Relaxed point defects in CaCu6O8 (Fm-3m)

Each is one defect in a periodic cell, named by the atoms that it adds and removes. Nearby atoms may have rearranged, and its site needn't be the most stable one. Unless it was free, the lattice is the bulk crystal's, which may come from another functional.

One interstitial O atom (Ca4Cu24O33, net moment 6 μB), relaxed in r2SCAN with the lattice free:
61
Lattice="0.0496 -9.1447 -0.0132 -9.1447 0.0496 0.0132 4.5609 4.5342 -9.1449" pbc="T T T"
Ca -4.539 -4.542 -9.132
Cu -2.119 -2.428 -9.101
Cu 2.282 -2.31 -9.14
Ca -0.005 -0.008 -9.132
Cu -2.287 2.315 -9.127
Cu 2.272 2.276 -9.135
O -0.775 -3.772 -8.622
O 3.244 -3.257 -7.817
O -3.274 -3.21 -7.751
O -1.337 -1.274 -7.751
O 1.343 -1.344 -7.819
O 1.31 1.318 -7.777
O -1.34 1.353 -7.804
O 3.23 3.237 -7.777
O -3.253 3.254 -7.806
Cu 2.299 -4.586 -6.864
Cu -2.185 -4.542 -6.933
Cu -0.006 -2.362 -6.933
Cu 2.275 -0.012 -6.853
Cu -0.011 2.298 -6.851
Cu -4.579 -2.255 -6.836
Cu -2.293 0.032 -6.836
Cu -4.585 2.322 -6.839
O -1.281 -5.888 -5.936
O 1.365 -5.912 -5.898
O 1.341 -3.266 -5.936
O -1.337 -3.211 -5.874
O -5.903 -1.281 -5.906
O -3.247 -1.3 -5.879
O -5.923 1.375 -5.876
O -3.267 1.356 -5.906
Cu 2.32 -6.867 -4.57
Cu -2.251 -6.829 -4.571
Ca 0.015 -4.562 -4.576
Cu -2.286 -2.262 -4.562
Cu 2.281 -2.296 -4.571
Ca -4.584 0.036 -4.549
O 1.36 -5.907 -3.251
O -1.295 -5.876 -3.209
O 1.329 -3.252 -3.209
O -1.329 -3.218 -3.247
O -5.901 -1.284 -3.193
O -3.243 -1.305 -3.231
O -5.918 1.37 -3.219
O -3.263 1.354 -3.193
Cu 0.035 -6.857 -2.285
Cu -4.54 -6.834 -2.266
Cu -2.272 -4.55 -2.282
Cu -6.835 -4.533 -2.272
Cu 0.003 -2.275 -2.282
Cu -4.571 -2.248 -2.265
Cu -6.858 0.042 -2.253
Cu -2.299 0.024 -2.265
O -7.787 -7.783 -1.359
O -5.86 -5.856 -1.359
O -1.305 -7.789 -1.319
O -3.215 -5.878 -1.318
O -5.903 -3.193 -1.306
O -3.243 -3.223 -1.346
O -7.814 -1.283 -1.305
O -1.324 -1.305 -1.346

One interstitial H atom (Ca5Cu30HO40, net moment 10.8 μB), relaxed in r2SCAN with the lattice free:
76
Lattice="-0.0177 0.0178 -9.1861 -9.1404 -4.5951 13.7705 4.5585 13.7552 -0.0178" pbc="T T T"
Cu -0.005 2.315 -6.898
Cu 2.275 9.195 -6.893
O 1.316 5.943 -5.949
O 3.225 10.529 -5.937
Ca -0.01 4.606 -4.599
Cu 2.243 11.481 -4.625
O -3.247 -1.309 -3.266
O 3.142 10.472 -3.317
O -1.334 3.264 -3.237
O -1.306 5.896 -3.19
O 1.329 5.931 -3.234
Cu -4.578 -2.27 -2.3
Cu -2.301 0.025 -2.298
Cu -0.004 2.32 -2.298
Cu -2.298 4.579 -2.272
Cu 0.009 6.885 -2.27
Cu 2.249 9.159 -2.304
O -1.337 7.87 -1.367
O 1.304 10.509 -1.37
O 3.204 12.455 -1.359
O -1.327 1.347 -1.338
O -3.254 3.251 -1.324
O 1.331 7.837 -1.316
Cu -2.285 2.298 -0.002
Cu -2.303 6.896 -0.026
Ca -0.011 9.188 -0.008
Cu 2.266 11.474 -0.005
O -1.311 1.34 1.317
O -3.247 3.255 1.328
O 1.335 7.849 1.333
O -1.302 10.615 1.266
O 3.254 12.432 1.341
O -3.274 5.939 1.362
O -1.348 7.871 1.361
O 1.33 10.507 1.353
Cu -2.257 9.331 2.244
Cu -4.545 -2.241 2.289
Cu -2.267 0.016 2.29
Cu -4.577 2.304 2.294
Cu -2.296 4.578 2.296
Cu 0.013 6.895 2.299
H -2.606 7.206 2.579
O -7.836 -3.199 3.244
O -5.891 -1.3 3.229
O -3.243 1.341 3.226
O -1.321 3.259 3.23
O -3.172 7.771 3.168
O -3.219 -1.311 3.26
O -5.908 1.356 3.259
O -1.345 5.937 3.269
Cu -6.857 -2.255 4.597
Ca -4.568 0.018 4.59
Cu -6.863 2.31 4.593
Cu -2.278 2.291 4.589
Ca -4.577 9.179 4.559
Cu -2.254 6.848 4.717
O -7.81 -3.247 5.943
O -5.889 -1.31 5.949
O -5.907 1.354 5.918
O -3.257 7.857 5.938
O -3.241 1.334 5.951
Cu -6.86 0.02 6.879
Cu -4.575 2.299 6.887
Cu -4.586 6.889 6.884
Cu -2.29 9.187 6.883
O -7.816 -1.317 7.833
O -5.905 3.272 7.821
O -3.257 5.91 7.82
O -1.338 10.517 7.83
Cu -6.847 -2.252 9.158
Cu -6.857 2.301 9.18
Ca -4.571 4.581 9.178
O -7.811 -1.322 10.505
O -5.89 3.247 10.544
Cu -4.714 6.835 11.43
Cu -6.846 0.007 11.475

One interstitial B atom (BCa5Cu30O40, net moment 12.2 μB), relaxed in r2SCAN with the lattice free:
76
Lattice="0 0 -9.224 -9.2054 -4.5768 13.836 4.5614 13.8129 -27.6719" pbc="T T T"
Cu -0.012 11.537 -29.964
O 1.309 10.544 -29.012
O 3.168 12.538 -28.975
Cu 2.241 11.533 -27.636
O -1.317 10.653 -26.368
O 1.311 10.566 -26.281
O 3.225 12.503 -26.299
Cu 2.317 9.248 -25.351
O 3.237 10.576 -24.376
Cu 2.247 11.529 -23.061
O 3.173 10.513 -21.752
Cu 0.039 6.913 -20.741
Cu 2.262 9.198 -20.739
Cu -2.317 9.288 -20.745
O -1.304 7.936 -19.86
O 1.341 7.871 -19.764
O -1.35 10.596 -19.774
Cu -2.314 6.935 -18.651
Ca -0.012 9.236 -18.436
O 1.405 7.933 -17.14
O -3.16 6.088 -16.996
O -1.467 7.782 -16.996
Cu -4.841 6.947 -16.133
B -2.314 6.935 -16.142
Cu 0.214 6.923 -16.133
Cu -2.327 9.464 -16.135
O -1.464 6.085 -15.298
O -3.164 7.785 -15.298
O 1.411 5.909 -15.139
Ca 0.007 4.615 -13.832
Cu -2.314 6.935 -13.599
O -1.338 3.272 -12.473
O 1.353 5.943 -12.463
O -1.293 5.91 -12.432
O -3.334 7.96 -12.432
Cu -0.011 2.339 -11.528
Cu -2.311 4.581 -11.521
Cu -4.666 6.956 -11.517
O -1.334 1.357 -10.576
O -5.936 3.326 -10.564
O -3.277 3.274 -10.55
O -3.323 5.933 -10.636
Cu -6.868 2.336 -9.188
Cu -2.305 2.288 -9.239
Ca -4.615 4.634 -9.212
O -1.313 1.352 -7.892
O -3.311 3.216 -7.92
O -5.938 3.304 -7.833
Cu -2.291 0.032 -6.912
Cu -4.623 2.296 -6.91
Cu 0.028 2.294 -6.916
Cu -2.3 4.406 -6.911
O -3.269 1.356 -5.968
O -5.946 1.359 -5.937
O -1.283 3.21 -5.921
Ca -4.594 0.028 -4.604
Cu -6.874 2.341 -4.613
Cu -2.295 2.278 -4.586
O -3.25 -1.313 -3.265
O -5.939 1.37 -3.265
O -5.908 -1.299 -3.232
O -3.28 1.355 -3.232
Cu -6.867 0.022 -2.296
Cu -2.322 0.035 -2.296
Cu -4.615 2.333 -2.292
O -7.854 -1.3 -1.352
Cu -6.884 -2.232 -0.015
O -7.875 -1.295 1.332
Cu -4.565 -2.239 2.314
Cu -6.898 0.025 2.312
O -7.905 -3.153 3.303
O -5.919 -1.299 3.256
O -3.243 -1.302 3.287
Ca -9.195 -4.558 4.616
Cu -6.894 -2.221 4.638
O -7.851 -3.215 5.975

One interstitial S atom (Ca5Cu30O40S, net moment 10 μB), relaxed in r2SCAN with the lattice free:
76
Lattice="-0.0509 -0.009 -9.3038 -9.1036 -4.5857 13.8998 4.5686 13.8402 0.0397" pbc="T T T"
Cu -0.073 2.376 -7.006
Cu 2.243 9.286 -6.943
O 3.15 10.614 -5.951
O 1.382 5.994 -5.945
Ca -0.052 4.694 -4.665
Cu 2.212 11.583 -4.62
O -1.441 3.365 -3.379
O -3.262 -1.278 -3.307
O 1.328 5.987 -3.264
O 3.078 10.539 -3.333
O -1.323 5.968 -3.226
Cu -0.039 2.28 -2.572
Cu -4.566 -2.247 -2.312
Cu -2.314 0.062 -2.338
Cu 0.01 6.954 -2.319
Cu 2.215 9.219 -2.303
O -1.344 7.966 -1.472
O -1.235 1.36 -1.417
O -3.252 3.292 -1.369
O 1.308 7.893 -1.315
O 1.298 10.573 -1.326
O 3.078 12.564 -1.286
Cu -2.268 6.808 -0.229
Cu -2.258 2.333 -0.054
Ca -0.026 9.242 0.004
Ca -0.03 0.004 0.053
Cu 2.186 11.58 0.075
O -1.077 7.506 1.041
O -1.32 1.408 1.322
O -3.262 3.288 1.293
O 1.445 7.979 1.33
O -3.322 5.992 1.364
O -1.601 10.514 1.379
O 1.222 10.613 1.434
O 3.194 12.547 1.416
S -2.774 9.912 2.194
Cu -2.282 0.089 2.317
Cu -4.584 2.359 2.289
Cu -2.331 4.628 2.299
Cu 0.197 6.853 2.26
Cu -2.376 7.672 2.292
Cu -4.528 -2.197 2.409
O -3.263 1.427 3.249
O -1.333 3.333 3.25
O -5.944 -1.281 3.29
O -5.907 1.4 3.255
O -1.4 6.043 3.28
O -3.192 -1.22 3.351
O -3.626 7.471 3.608
O -2.457 10.053 3.683
Ca -4.567 0.092 4.632
Cu -6.82 2.383 4.599
Cu -2.31 2.382 4.606
Cu -6.715 -2.23 4.79
Cu -2.387 6.826 4.858
O -7.835 -3.186 6.023
O -5.875 1.445 5.962
O -3.208 1.395 5.995
O -5.822 -1.202 6.087
O -3.279 7.977 6.098
Cu -4.539 2.379 6.947
Cu -2.294 4.63 6.946
Cu -6.813 0.123 6.95
Cu -4.64 6.993 6.979
Cu -2.285 9.312 6.985
O -7.87 -1.187 7.805
O -3.306 5.945 7.838
O -5.876 3.365 7.895
O -1.307 10.633 7.956
Cu -6.897 -2.155 9.103
Cu -6.796 2.379 9.293
Ca -4.569 4.66 9.276
O -7.776 -1.263 10.55
O -5.862 3.326 10.661
Cu -6.824 0.063 11.585
Cu -4.823 6.791 11.705

One interstitial C atom (CCa5Cu30O40, net moment 10 μB), relaxed in r2SCAN with the lattice free:
76
Lattice="-0.0598 0.0962 9.2494 9.1736 4.7565 13.8623 4.551 13.9993 0.1134" pbc="T T T"
Cu 4.554 11.65 2.394
Cu 2.196 4.746 2.467
O 3.195 7.982 3.339
O 1.265 3.268 3.354
Ca 4.516 9.362 4.709
Cu 2.106 2.498 4.834
O 3.258 7.93 6.028
O 7.761 15.43 5.988
O 5.901 8.062 6.066
O 5.841 10.735 6.056
O 1.21 3.407 6.284
Cu 6.722 13.865 6.85
Cu 2.297 4.944 6.972
Cu 4.598 7.064 7.025
Cu 6.798 9.436 7.021
Cu 4.5 11.708 7.02
O 0.868 1.072 7.391
O 3.418 3.581 7.697
Cu 2.074 2.361 7.879
O 5.924 6.067 7.94
O 7.815 10.748 7.957
O 5.824 12.616 7.995
O 3.261 6.213 8.056
Ca 4.55 4.744 9.304
Cu 6.706 7.137 9.332
Cu 6.807 11.659 9.28
O 2.214 1.576 9.854
O 6.27 3.628 10.299
O 7.632 8.155 10.649
O 5.798 12.629 10.578
O 3.162 6.089 10.713
O 5.78 6.181 10.686
O 7.738 10.757 10.685
C 2.928 2.148 10.783
O 3.218 3.378 10.757
Cu 7.005 13.73 11.366
Cu 6.894 4.897 11.547
Cu 6.736 9.447 11.641
Cu 4.465 7.114 11.658
Cu 9.126 11.683 11.663
Cu 10.771 16.336 11.66
O 7.901 15.374 11.848
O 5.786 8.106 12.615
O 5.834 10.774 12.6
O 7.824 12.651 12.645
O 12.352 17.391 12.623
O 7.642 6.146 12.692
O 10.458 12.589 12.652
O 10.926 15.09 12.938
Ca 9.161 4.767 13.833
Ca 9.11 14.112 13.927
Cu 6.783 7.164 13.996
Cu 6.818 11.713 13.959
Cu 11.439 11.737 14.008
Cu 11.563 16.371 14.189
O 7.921 6.225 15.298
O 7.8 12.715 15.275
O 10.426 12.735 15.293
O 10.404 15.433 15.406
O 12.424 17.522 15.402
Cu 4.59 2.536 16.072
Cu 6.884 4.872 16.206
Cu 9.095 11.787 16.252
Cu 11.389 14.065 16.274
Cu 8.931 7.279 16.4
O 5.889 3.505 17.035
O 10.386 10.838 17.228
O 12.388 15.416 17.172
O 7.606 8.246 17.306
Cu 11.522 16.551 18.37
Ca 9.062 9.509 18.623
Cu 11.388 11.808 18.55
O 10.385 10.899 19.893
O 12.301 15.517 19.908
Cu 8.782 7.127 20.76
Cu 11.542 13.907 20.986
